Relaxed surfaces of Mg2Ni3Si (R-3m)

Miller indices refer to the conventional cell with roughly a = 5.0 Å, c = 11.0 Å. A slab's termination, or an adsorbate's site, needn't be the most stable one. Unless it was free, the lattice is the bulk crystal's, which may come from another functional.

A (10-11) slab (16 Mg, 24 Ni and 8 Si atoms), relaxed in r2SCAN:
48
Lattice="4.6407 0 0 -0.6377 8.3738 0 0 0 30.2891" pbc="T T F"
Ni 3.056 4.871 7.321
Mg 0.632 3.369 7.711
Mg 2.626 7.484 7.775
Si 1.973 1.252 9.129
Ni 2.947 3.323 9.123
Ni 4.308 1.216 9.154
Ni 1.659 5.42 9.162
Si 4.027 5.467 9.171
Ni 0.324 7.575 9.191
Mg 0.582 3.287 10.651
Mg 2.58 7.488 10.681
Ni 3.002 1.892 11.137
Ni 0.361 6.083 11.155
Mg 2.755 4.664 11.645
Mg 0.756 0.477 11.662
Ni 2.994 0.429 13.146
Ni 1.68 2.518 13.132
Si 4 2.522 13.145
Ni 0.355 4.617 13.138
Si 1.361 6.708 13.166
Ni 3.678 6.706 13.151
Mg 0.596 0.377 14.644
Mg 2.6 4.564 14.635
Ni 0.363 3.153 15.133
Ni 2.364 7.342 15.156
Mg 2.77 1.744 15.645
Mg 0.127 5.931 15.654
Ni 0.371 1.692 17.143
Si 1.367 3.787 17.123
Ni 3.691 3.789 17.139
Si 3.368 7.973 17.144
Ni 2.373 5.879 17.152
Ni 1.048 7.977 17.157
Mg 2.609 1.644 18.627
Mg -0.027 5.831 18.644
Ni 2.367 4.412 19.134
Ni 0.363 0.229 19.152
Mg 0.148 3.007 19.608
Mg 2.145 7.208 19.639
Ni 3.698 0.906 21.135
Ni 2.403 2.92 21.098
Si 3.341 5.028 21.118
Ni 1.069 5.075 21.127
Si 1.393 0.869 21.16
Ni -0.22 7.172 21.166
Mg 0.101 3.012 22.514
Mg 2.096 7.126 22.578
Ni -0.328 5.624 22.968

A (10-11) slab (8 Mg, 12 Ni and 4 Si atoms), relaxed in r2SCAN with the first 8 atoms held:
24
Lattice="4.6407 0 0 -2.0015 4.1869 0 0 0 28.7935" pbc="T T F"
Mg -0.599 3.303 12.648
Ni 1.638 1.892 13.148
Mg 3.876 0.482 13.649
Ni 1.638 0.43 15.145
Si 0.638 2.523 15.145
Ni 2.958 2.523 15.145
Mg 4.042 0.378 16.64
Ni -0.363 3.154 17.141
Si -1.951 4.155 7.172
Ni -0.926 2.088 7.275
Ni 0.356 4.121 7.275
Mg 1.427 2.025 8.546
Ni 3.658 0.62 9.171
Mg -0.736 3.389 9.67
Ni 0.32 1.252 11.15
Si 2.632 1.266 11.159
Ni 1.648 3.358 11.15
Mg 1.875 1.743 17.636
Ni -0.359 1.699 19.137
Si -1.367 3.787 19.123
Ni 0.952 3.778 19.137
Mg 2.057 1.628 20.627
Ni 4.344 0.187 21.067
Mg -0.149 3.019 21.643

A (01-12) slab (20 Mg, 30 Ni and 10 Si atoms), relaxed in r2SCAN:
60
Lattice="4.6407 0 0 0 9.8986 0 0 0 31.2065" pbc="T T F"
Si 0.063 9.897 7.266
Ni 2.307 9.897 7.282
Mg 1.367 2.421 7.956
Mg 1.366 7.474 7.956
Ni 3.676 1.275 8.851
Ni 3.674 8.619 8.85
Ni 3.634 3.774 8.978
Ni 3.632 6.123 8.98
Mg 1.382 4.948 9.636
Mg 1.441 -0.001 9.712
Ni 0.345 2.482 10.513
Si 2.647 2.488 10.549
Ni 0.343 7.415 10.512
Si 2.645 7.409 10.551
Mg 3.884 4.949 11.406
Mg 3.896 9.897 11.378
Ni 1.653 1.237 12.219
Ni 1.646 3.708 12.233
Ni 1.644 6.191 12.234
Ni 1.651 8.659 12.22
Mg 4.051 2.472 13.066
Mg 4.049 7.426 13.069
Si 0.64 0.001 13.916
Si 0.641 4.948 13.92
Ni 2.96 4.952 13.923
Ni 2.962 9.895 13.905
Mg 1.878 2.475 14.758
Mg 1.877 7.423 14.763
Ni 4.277 1.235 15.598
Ni 4.278 3.712 15.603
Ni 4.278 6.189 15.608
Ni 4.278 8.661 15.603
Mg 2.038 0.001 16.444
Mg 2.037 4.948 16.449
Ni 0.955 2.472 17.284
Si 3.274 2.476 17.286
Ni 0.953 7.427 17.301
Si 3.274 7.423 17.291
Mg 4.505 4.952 18.141
Mg 4.506 9.897 18.138
Ni 2.271 1.233 18.972
Ni 2.269 3.716 18.973
Ni 2.261 6.186 18.987
Ni 2.264 8.663 18.987
Mg 0.031 2.475 19.801
Mg 0.018 7.426 19.829
Si 1.27 0.014 20.655
Ni 3.572 0.009 20.694
Si 1.267 4.936 20.657
Ni 3.57 4.942 20.694
Mg 2.473 7.425 21.494
Mg 2.533 2.476 21.571
Ni 0.282 1.301 22.227
Ni 0.281 3.65 22.228
Ni 0.239 6.149 22.355
Ni 0.24 8.703 22.356
Mg 2.548 5.003 23.251
Mg 2.549 9.848 23.251
Ni 1.607 7.426 23.925
Si 3.852 7.426 23.94

A (0001) slab (16 Mg, 24 Ni and 8 Si atoms), relaxed in r2SCAN:
48
Lattice="4.9493 0 0 0 8.5724 0 0 0 28.9465" pbc="T T F"
Si 0 8.541 7.287
Mg 2.475 1.448 7.606
Mg 0 5.688 7.693
Ni 0 1.497 8.908
Ni 1.261 3.597 9.033
Ni 3.688 3.597 9.033
Ni 1.273 7.806 8.969
Ni 3.676 7.806 8.969
Ni 2.475 5.67 9.069
Mg 2.475 1.426 10.342
Mg 0 5.708 10.401
Si 0 2.886 10.796
Si 2.475 7.105 10.841
Mg 0 0.006 11.215
Mg 2.475 4.272 11.294
Ni 1.231 2.136 12.62
Ni 3.718 2.136 12.62
Ni 2.475 8.571 12.628
Ni 0 4.279 12.651
Ni 1.234 6.433 12.661
Ni 3.715 6.433 12.661
Mg 2.475 4.293 14.033
Mg 0 8.565 13.997
Si 2.475 1.439 14.459
Si 0 5.705 14.488
Mg 0 2.851 14.913
Mg 2.475 7.151 14.95
Ni 1.24 0.711 16.285
Ni 3.709 0.711 16.285
Ni 2.475 2.865 16.295
Ni 1.243 5.008 16.327
Ni 3.706 5.008 16.327
Ni 0 7.145 16.318
Mg 0 2.871 17.652
Mg 2.475 7.138 17.731
Si 0 0.039 18.105
Si 2.475 4.258 18.15
Mg 2.475 1.436 18.546
Mg 0 5.717 18.604
Ni 0 1.474 19.877
Ni 1.214 3.547 19.913
Ni 3.736 3.547 19.913
Ni 2.475 5.646 20.039
Ni 1.201 7.91 19.978
Ni 3.748 7.91 19.978
Mg 2.475 1.456 21.253
Mg 0 5.696 21.34
Si 2.475 7.175 21.66

A (11-23) slab (20 Mg, 30 Ni and 10 Si atoms), relaxed in r2SCAN:
60
Lattice="8.398 0 0 2.212 9.0139 0 0 0 24.5672" pbc="T T F"
Ni 3.093 5.035 7.426
Mg 7.26 3.667 7.891
Mg 8.344 8.105 7.889
Si 4.071 1.031 8.237
Ni 4.528 3.33 8.238
Si 5.116 5.585 8.175
Ni 8.248 1.071 8.305
Mg 1.804 2.853 8.282
Ni 9.389 5.55 8.284
Mg 2.885 7.414 8.338
Ni 5.657 7.903 8.28
Ni 6.06 1.583 9.192
Ni 7.118 6.08 9.175
Mg 1.891 0.314 9.992
Mg 2.967 4.807 9.998
Ni 3.861 2.145 10.244
Si 8.079 2.134 10.244
Ni 8.565 4.386 10.222
Si 9.143 6.638 10.241
Ni 4.95 6.656 10.239
Ni 9.691 8.868 10.207
Mg 5.814 3.963 10.477
Mg 6.924 8.466 10.502
Ni 1.663 2.678 11.264
Ni 2.749 7.177 11.275
Mg 5.912 1.406 12.028
Mg 7.009 5.904 12.03
Ni 3.117 0.968 12.284
Si 3.681 3.221 12.284
Ni 7.878 3.22 12.283
Ni 4.223 5.475 12.284
Si 4.766 7.728 12.283
Ni 8.967 7.729 12.284
Mg 0.323 0.53 12.54
Mg 1.437 5.045 12.537
Ni 5.698 3.772 13.292
Ni 6.784 8.271 13.303
Mg 1.523 2.483 14.066
Mg 2.633 6.986 14.09
Ni 3.497 4.293 14.329
Si 7.702 4.311 14.327
Ni 8.28 6.563 14.346
Ni 4.586 8.804 14.323
Si 8.766 8.815 14.323
Ni 7.154 2.081 14.36
Mg 4.344 1.621 14.575
Mg 5.48 6.142 14.57
Ni 0.175 0.352 15.375
Ni 1.329 4.869 15.393
Mg 5.562 3.535 16.229
Si 2.163 0.904 16.33
Ni 6.385 0.864 16.262
Ni 2.79 3.046 16.287
Ni 7.456 5.399 16.283
Ni 3.919 7.619 16.329
Mg 6.642 8.096 16.286
Si 3.331 5.364 16.392
Mg 8.501 2.844 16.679
Mg 9.585 7.282 16.676
Ni 5.353 5.914 17.141

A (02-21) slab (10 Mg, 15 Ni and 5 Si atoms), relaxed in r2SCAN with the first 11 atoms held:
30
Lattice="4.9493 0 0 -2.4746 7.4515 0 0 0 24.0487" pbc="T T F"
Si 0 6.63 10.579
Mg 2.475 3.212 11.367
Ni 1.237 0.836 11.63
Ni 3.712 0.836 11.63
Ni 0 4.561 11.63
Mg 2.475 5.911 11.894
Si 0 2.493 12.682
Mg 0 6.526 13.47
Ni 0 0.425 13.734
Ni -1.237 4.15 13.734
Ni 1.237 4.15 13.734
Mg 0 3.993 7.151
Ni 2.475 5.417 7.477
Ni 1.175 1.681 7.609
Ni 3.774 1.681 7.609
Mg 0 6.807 7.602
Si 2.475 3.345 8.355
Mg 2.475 7.345 9.252
Ni 2.475 1.239 9.548
Ni -1.238 4.974 9.517
Ni 1.238 4.974 9.517
Mg 0 2.605 9.818
Mg 2.475 1.785 13.932
Si 2.475 5.771 14.867
Mg 0 2.374 15.634
Ni 1.264 0.04 15.711
Ni 3.686 0.04 15.711
Ni 2.475 3.666 15.819
Mg 0 5.194 16.123
Si 2.475 1.651 16.66

A (01-15) slab (24 Mg, 36 Ni and 12 Si atoms), relaxed in r2SCAN:
72
Lattice="8.398 0 0 -2.9168 9.4591 0 0 0 26.0379" pbc="T T F"
Ni 1.634 3.098 7.39
Mg 5.895 1.798 7.848
Mg 4.354 6.538 7.882
Si 3.598 3.695 8.135
Si 2.221 8.458 8.153
Mg 2.872 0.879 8.258
Ni 0.205 1.388 8.275
Ni -0.523 3.691 8.272
Mg 1.388 5.617 8.256
Ni -1.35 6.104 8.315
Ni -2.034 8.385 8.315
Ni 5.642 4.309 8.989
Ni 4.221 9.09 9.042
Mg -0.007 7.766 9.837
Mg 1.445 3.036 9.899
Ni 4.917 0.252 10.043
Ni 2.74 7.291 10.045
Si 0.765 0.229 10.127
Ni 4.219 2.578 10.056
Si -0.72 4.96 10.12
Ni 3.476 4.971 10.057
Mg 7.003 2.157 10.345
Mg 5.538 6.889 10.361
Ni 1.302 5.581 11.048
Ni 2.769 0.852 11.052
Mg 5.452 4.268 11.777
Mg 3.986 9.001 11.773
Si 4.782 1.476 12.026
Si 3.316 6.202 12.027
Ni 0.588 1.47 12.062
Ni -0.15 3.841 12.051
Ni -0.887 6.196 12.056
Ni -1.613 8.572 12.067
Mg 2.639 3.4 12.311
Mg 1.161 8.13 12.293
Ni 6.794 2.094 13.017
Ni 5.323 6.822 13.021
Mg 2.559 0.786 13.745
Mg 1.08 5.516 13.727
Ni 5.332 0.344 13.971
Si 0.404 2.714 14.011
Ni 4.606 2.72 13.982
Ni 3.87 5.075 13.987
Si -1.063 7.44 14.012
Ni 3.131 7.446 13.976
Mg 6.666 4.648 14.261
Mg 5.214 9.374 14.265
Ni 2.417 3.335 14.99
Ni 0.95 8.064 14.986
Mg 6.58 2.027 15.677
Mg 5.114 6.758 15.693
Si 4.439 3.956 15.918
Si 2.955 8.686 15.911
Ni 0.979 1.625 15.993
Ni 0.243 3.944 15.981
Ni -0.5 6.337 15.982
Ni -1.198 8.664 15.995
Mg 2.274 5.88 16.139
Mg 3.726 1.15 16.201
Ni 6.475 4.606 17.049
Ni 4.979 9.285 16.996
Ni 5.753 0.531 17.723
Ni 5.07 2.812 17.723
Mg 2.331 3.299 17.782
Ni 4.242 5.225 17.766
Ni 3.514 7.528 17.763
Mg 0.848 8.037 17.78
Si 1.498 0.458 17.885
Si 0.121 5.221 17.903
Mg -0.635 2.378 18.156
Mg -2.176 7.117 18.189
Ni 2.085 5.818 18.648

A (20-25) slab (28 Mg, 42 Ni and 14 Si atoms), relaxed in r2SCAN:
84
Lattice="9.8986 0 0 -2.4746 10.2233 0 0 0 25.0515" pbc="T T F"
Si -0.02 0.143 7.262
Mg -0.009 4.112 7.467
Mg 4.953 4.176 7.48
Ni 1.288 1.806 8.027
Ni 8.597 1.813 8.026
Ni 3.733 1.872 8.104
Ni 6.163 1.879 8.112
Ni 0.021 6.946 8.071
Ni 4.924 6.957 8.064
Mg 0.076 9.602 8.288
Mg 4.859 9.602 8.286
Si 2.486 3.618 8.679
Si 7.41 3.616 8.722
Mg 2.469 7.756 8.746
Mg 7.423 7.766 8.715
Ni 4.944 0.316 9.425
Ni 1.214 5.377 9.443
Ni 3.717 5.398 9.448
Ni 0.004 0.269 9.492
Ni -1.218 5.386 9.456
Ni 6.179 5.403 9.456
Mg 0 2.898 10.086
Mg 4.941 2.94 10.12
Si 4.953 7.243 10.224
Si -0.008 7.253 10.226
Mg 2.476 1.246 10.418
Mg 7.421 1.244 10.416
Ni 2.458 3.925 10.983
Ni 7.435 3.936 11.018
Ni -1.256 9.017 10.986
Ni 1.244 9.014 10.961
Ni 3.701 9.006 10.955
Ni 6.204 9.009 10.974
Mg 2.471 6.563 11.538
Mg 7.426 6.563 11.553
Si 4.956 0.605 11.728
Si -0.009 0.601 11.814
Mg -0.006 4.913 11.969
Mg 4.957 4.93 11.984
Ni 1.237 2.426 12.526
Ni 3.715 2.42 12.532
Ni 6.187 2.426 12.526
Ni 8.658 2.433 12.52
Ni 0 7.538 12.526
Ni 4.949 7.538 12.526
Mg 4.941 10.145 13.067
Mg 0.006 10.163 13.083
Si 2.484 4.251 13.237
Si 7.417 4.248 13.324
Mg 2.473 8.513 13.499
Mg 7.428 8.512 13.514
Ni 4.938 0.917 14.033
Ni 0.016 0.927 14.069
Ni -1.244 6.062 14.09
Ni 1.256 6.059 14.065
Ni 3.694 6.066 14.078
Ni 6.198 6.069 14.096
Mg -0.002 3.607 14.633
Mg 4.953 3.608 14.635
Si 0.008 7.822 14.825
Si 4.945 7.833 14.828
Mg 7.432 1.912 14.932
Mg 2.474 1.954 14.965
Ni 7.429 4.536 15.627
Ni 2.471 4.584 15.559
Ni -1.214 9.698 15.608
Ni 1.218 9.69 15.596
Ni 3.72 9.672 15.595
Ni 6.182 9.678 15.603
Si 4.964 1.236 16.33
Mg 2.475 7.31 16.337
Mg 7.429 7.32 16.305
Si -0.012 1.234 16.373
Mg -0.076 5.474 16.763
Mg 5.039 5.473 16.765
Ni 6.21 2.974 16.94
Ni 8.64 2.98 16.947
Ni 1.187 3.046 17.024
Ni 3.776 3.039 17.025
Ni -0.021 8.129 16.98
Ni 4.975 8.118 16.988
Mg 2.484 0.741 17.584
Mg 7.42 0.676 17.571
Si 2.494 4.71 17.789

A (10-14) slab (10 Mg, 15 Ni and 5 Si atoms), relaxed in r2SCAN with the first 8 atoms held:
30
Lattice="4.9493 0 0 0 6.7846 0 0 0 25.8704" pbc="T T F"
Ni 2.475 2.956 11.78
Si 0 6.348 11.78
Ni 1.237 1.151 12.935
Ni 3.712 1.151 12.935
Mg 0 3.697 12.939
Mg 2.475 5.389 12.932
Si 2.475 2.738 14.09
Ni 0 6.13 14.09
Si 0 0.089 7.268
Mg 2.475 5.939 8.218
Mg 0 3.984 8.263
Ni 1.273 1.568 8.401
Ni 3.676 1.568 8.401
Si 2.475 3.203 9.427
Ni 0 6.512 9.459
Mg 2.475 0.507 10.642
Mg 0 2.207 10.626
Ni 1.229 4.756 10.588
Ni 3.72 4.756 10.588
Mg 2.475 0.103 15.214
Mg 0 1.828 15.245
Ni 1.247 4.338 15.256
Ni 3.702 4.338 15.256
Ni 2.475 2.531 16.422
Si 0 5.927 16.354
Ni 1.239 0.737 17.413
Ni 3.711 0.737 17.413
Mg 0 3.212 17.677
Mg 2.475 5.065 17.663
Ni 0 5.739 18.498

A (11-20) slab (20 Mg, 30 Ni and 10 Si atoms), relaxed in r2SCAN:
60
Lattice="7.8517 0 0 3.1198 7.9846 0 0 0 26.6932" pbc="T T F"
Ni 5.951 0.117 7.401
Ni 5.02 7.868 7.401
Si 3.926 0 8.344
Mg 7.968 1.516 8.381
Mg 5.294 2.46 8.41
Mg 5.677 5.525 8.41
Mg 3.004 6.469 8.381
Si 1.56 3.992 8.543
Ni 2.699 2.004 8.563
Ni 8.272 5.981 8.563
Ni 7.399 3.923 9.541
Ni 3.572 4.061 9.541
Ni 5.906 0.008 9.692
Ni 5.065 7.977 9.692
Si 5.486 3.992 10.85
Si 0 0 10.943
Mg 4.016 1.485 10.903
Ni 6.666 1.989 10.897
Mg 1.442 2.477 10.9
Mg 9.529 5.508 10.9
Ni 4.305 5.995 10.897
Mg 6.955 6.5 10.903
Ni 3.518 3.979 12.059
Ni 7.454 4.006 12.059
Ni 5.89 0.005 12.151
Ni 5.081 7.98 12.151
Ni 2.743 1.996 13.347
Mg 5.387 2.495 13.321
Si 1.56 3.992 13.315
Mg 5.585 5.49 13.321
Ni 8.229 5.988 13.347
Si 3.926 0 13.378
Mg 7.951 1.497 13.373
Mg 3.021 6.487 13.373
Ni 3.524 3.997 14.542
Ni 7.447 3.988 14.542
Ni 1.968 0.013 14.634
Ni 9.003 7.971 14.634
Si 5.486 3.992 15.75
Si 0 0 15.843
Mg 4.043 1.516 15.793
Ni 6.671 2.003 15.797
Mg 1.469 2.507 15.79
Mg 9.502 5.477 15.79
Ni 4.301 5.981 15.797
Mg 6.928 6.469 15.793
Ni 3.54 4 17.001
Ni 7.431 3.985 17.001
Ni 5.938 0.069 17.153
Ni 5.033 7.916 17.153
Si 3.926 0 18.15
Ni 2.786 1.988 18.13
Ni 8.185 5.996 18.13
Mg 8.043 1.532 18.283
Mg 5.37 2.476 18.312
Si 1.56 3.992 18.35
Mg 5.602 5.508 18.312
Mg 2.928 6.452 18.283
Ni 7.386 3.875 19.292
Ni 3.585 4.109 19.292

A (21-31) slab (28 Mg, 42 Ni and 14 Si atoms), relaxed in r2SCAN:
84
Lattice="9.2814 0 0 1.3638 10.4297 0 0 0 25.5386" pbc="T T F"
Ni 2.858 4.589 7.371
Mg 3.247 0.15 7.531
Mg 7.894 0.15 7.527
Si 1.922 2.647 7.987
Si 6.592 2.648 8.085
Ni 8.886 2.6 8.133
Ni 4.276 2.65 8.081
Ni 5.111 7.848 8.078
Ni 9.767 7.887 8.07
Mg 5.226 5.118 8.493
Mg 9.827 5.113 8.486
Ni 0.967 0.761 8.779
Ni 5.585 0.759 8.769
Mg 2.793 6.83 8.87
Mg 7.427 6.859 8.938
Ni 7.6 4.101 9.505
Si 6.04 9.235 9.53
Ni 2.992 4.054 9.597
Si 1.409 9.244 9.554
Ni 3.699 9.233 9.593
Ni 8.343 9.231 9.574
Mg 3.215 1.279 10.204
Mg 7.864 1.26 10.215
Ni 5.007 7.299 10.377
Ni 9.656 7.295 10.365
Mg 0.747 2.936 10.591
Mg 5.382 2.942 10.596
Ni 0.999 0.153 11.178
Ni 5.64 0.159 11.153
Ni 1.678 5.379 11.185
Si 3.995 5.389 11.198
Ni 6.314 5.387 11.165
Si 8.633 5.391 11.165
Mg 2.607 7.827 11.76
Mg 7.247 7.838 11.765
Ni 7.637 3.459 11.948
Ni 2.995 3.452 11.981
Mg 4.773 9.484 12.157
Mg 9.417 9.479 12.167
Si 2.002 1.518 12.777
Ni 4.322 1.519 12.769
Si 6.641 1.521 12.761
Ni 8.963 1.519 12.769
Ni 5.004 6.734 12.769
Ni 9.644 6.734 12.769
Mg 0.591 3.99 13.371
Mg 5.235 3.985 13.381
Ni 2.371 10.009 13.591
Ni 7.012 10.016 13.558
Mg 2.761 5.631 13.773
Mg 7.4 5.641 13.779
Si 6.012 8.08 14.341
Ni 3.004 2.88 14.386
Ni 7.645 2.886 14.36
Si 1.374 8.078 14.374
Ni 3.693 8.082 14.374
Ni 8.329 8.089 14.354
Mg 3.262 0.097 14.942
Mg 7.897 0.103 14.947
Ni 5.001 6.169 15.161
Ni 9.633 6.174 15.174
Mg 0.78 1.779 15.323
Mg 5.429 1.759 15.335
Ni 6.308 4.236 15.945
Ni 7.016 9.414 15.942
Ni 1.664 4.238 15.965
Si 3.967 4.234 16.008
Si 8.599 4.225 15.984
Ni 2.408 9.368 16.033
Mg 2.58 6.609 16.6
Mg 7.214 6.638 16.669
Ni 3.059 2.28 16.769
Ni 7.677 2.277 16.759
Mg 4.782 8.351 17.046
Mg 9.462 8.355 17.053
Ni 9.039 0.439 17.406
Si 2.052 0.391 17.453
Ni 4.368 0.389 17.458
Ni 4.897 5.621 17.46
Ni 9.522 5.582 17.469
Si 6.721 0.391 17.552
Mg 0.749 2.889 18.012
Mg 5.397 2.889 18.008
Ni 7.15 8.879 18.168

A (10-17) slab (28 Mg, 42 Ni and 14 Si atoms), relaxed in r2SCAN:
84
Lattice="9.8986 0 0 -2.4746 10.6486 0 0 0 24.6228" pbc="T T F"
Ni 7.422 1.751 7.314
Mg -0.021 8.005 7.426
Mg 4.969 8.024 7.421
Si 4.936 5.229 7.947
Si 0.011 5.222 7.953
Ni 3.714 10.467 8.049
Ni 6.187 10.468 8.048
Ni -1.232 10.454 8.079
Ni 1.229 10.454 8.08
Mg -0.028 2.254 8.341
Mg 4.977 2.254 8.338
Mg 7.422 4.09 8.644
Mg 2.475 4.13 8.737
Ni 2.475 8.555 8.703
Ni 7.422 8.554 8.71
Si 2.474 1.201 9.328
Ni -1.267 6.51 9.317
Ni 1.266 6.526 9.325
Ni 3.682 6.532 9.319
Ni 6.215 6.517 9.31
Si 7.424 1.185 9.406
Ni 4.948 4.435 10.045
Mg -0.002 8.993 9.971
Mg 4.951 8.985 9.971
Ni 0.001 4.43 10.052
Mg 0.01 0.007 10.358
Mg 4.938 0.013 10.356
Ni 1.236 2.472 10.807
Ni 3.714 2.474 10.804
Si 2.473 7.816 10.847
Ni 6.179 2.46 10.856
Ni 8.668 2.459 10.857
Si 7.424 7.79 10.853
Mg 2.474 4.93 11.374
Mg 7.424 4.913 11.353
Ni 2.473 0.499 11.597
Ni 7.426 0.484 11.607
Mg -0.005 6.575 11.689
Mg 4.954 6.573 11.688
Si 0 3.767 12.311
Si 4.949 3.767 12.311
Ni -1.237 9.091 12.311
Ni 1.237 9.099 12.311
Ni 3.712 9.091 12.311
Ni 6.187 9.084 12.312
Mg 0.005 0.959 12.934
Mg 4.944 0.961 12.935
Ni 7.426 7.035 13.026
Ni 2.473 7.05 13.016
Mg 7.424 2.604 13.248
Mg 2.475 2.621 13.27
Ni 1.23 5.075 13.766
Ni 3.72 5.073 13.767
Ni 6.185 5.059 13.819
Ni 8.663 5.062 13.816
Si -0.001 10.393 13.77
Si 4.951 10.367 13.775
Mg -0.01 7.527 14.265
Mg 4.96 7.521 14.267
Ni -0.001 3.104 14.571
Ni 4.951 3.099 14.577
Mg 2.473 9.198 14.652
Mg 7.426 9.189 14.651
Si 2.475 6.349 15.217
Ni 1.267 1.024 15.306
Ni 3.684 1.017 15.313
Ni 6.216 1.002 15.303
Ni 8.632 1.008 15.298
Si 7.425 6.333 15.295
Mg 7.424 3.404 15.886
Ni 0.002 9.628 15.913
Ni 4.949 9.628 15.92
Mg 2.476 3.443 15.978
Mg 0.028 5.28 16.282
Mg 4.921 5.28 16.285
Ni -1.243 7.729 16.544
Ni 6.195 7.729 16.543
Ni 1.237 7.714 16.575
Ni 3.71 7.715 16.574
Si -0.011 2.312 16.67
Si 4.962 2.305 16.676
Mg 2.455 10.159 17.202
Mg 7.445 10.178 17.197
Ni 2.476 5.783 17.309

A (12-32) slab (14 Mg, 21 Ni and 7 Si atoms), relaxed in r2SCAN with the first 16 atoms held:
42
Lattice="6.7846 0 0 -2.738 7.3588 0 0 0 25.1958" pbc="T T F"
Mg 4.57 4.924 10.657
Ni 1.587 0.161 11.044
Ni 0.218 3.84 11.044
Mg 2.651 2.755 11.431
Si 0 1.664 11.821
Ni 2.023 5.344 11.821
Mg 4.134 0.573 12.211
Ni 5.198 3.168 12.598
Ni 3.829 6.848 12.598
Mg -0.523 5.763 12.985
Ni 1.587 0.993 13.375
Si 3.61 4.672 13.375
Mg 0.959 3.581 13.764
Ni 3.392 2.497 14.152
Ni 2.023 6.176 14.152
Mg 5.825 1.412 14.539
Si 3.95 7.343 7.393
Mg 1.305 6.557 7.632
Ni 5.294 1.543 8.05
Ni 3.768 5.231 8.113
Mg -0.622 4.13 8.305
Si 3.594 3.012 8.691
Ni -1.166 6.664 8.733
Mg 1.006 1.905 9.052
Ni 1.94 4.458 9.389
Ni 3.382 0.886 9.526
Mg 3.064 7.114 9.963
Ni 5.206 2.348 10.285
Si 0.445 6.015 10.273
Si 3.195 0.323 14.912
Ni 5.202 3.998 14.919
Mg -2.237 6.58 15.316
Ni 1.623 1.79 15.692
Ni 0.206 5.501 15.706
Mg 2.581 4.501 16.235
Ni 2.056 7.13 16.393
Si -0.064 3.375 16.592
Mg 4.163 2.241 16.966
Ni -0.192 1.148 17.071
Ni -1.696 4.82 17.146
Mg -0.448 7.249 17.588
Ni 1.632 2.574 17.833
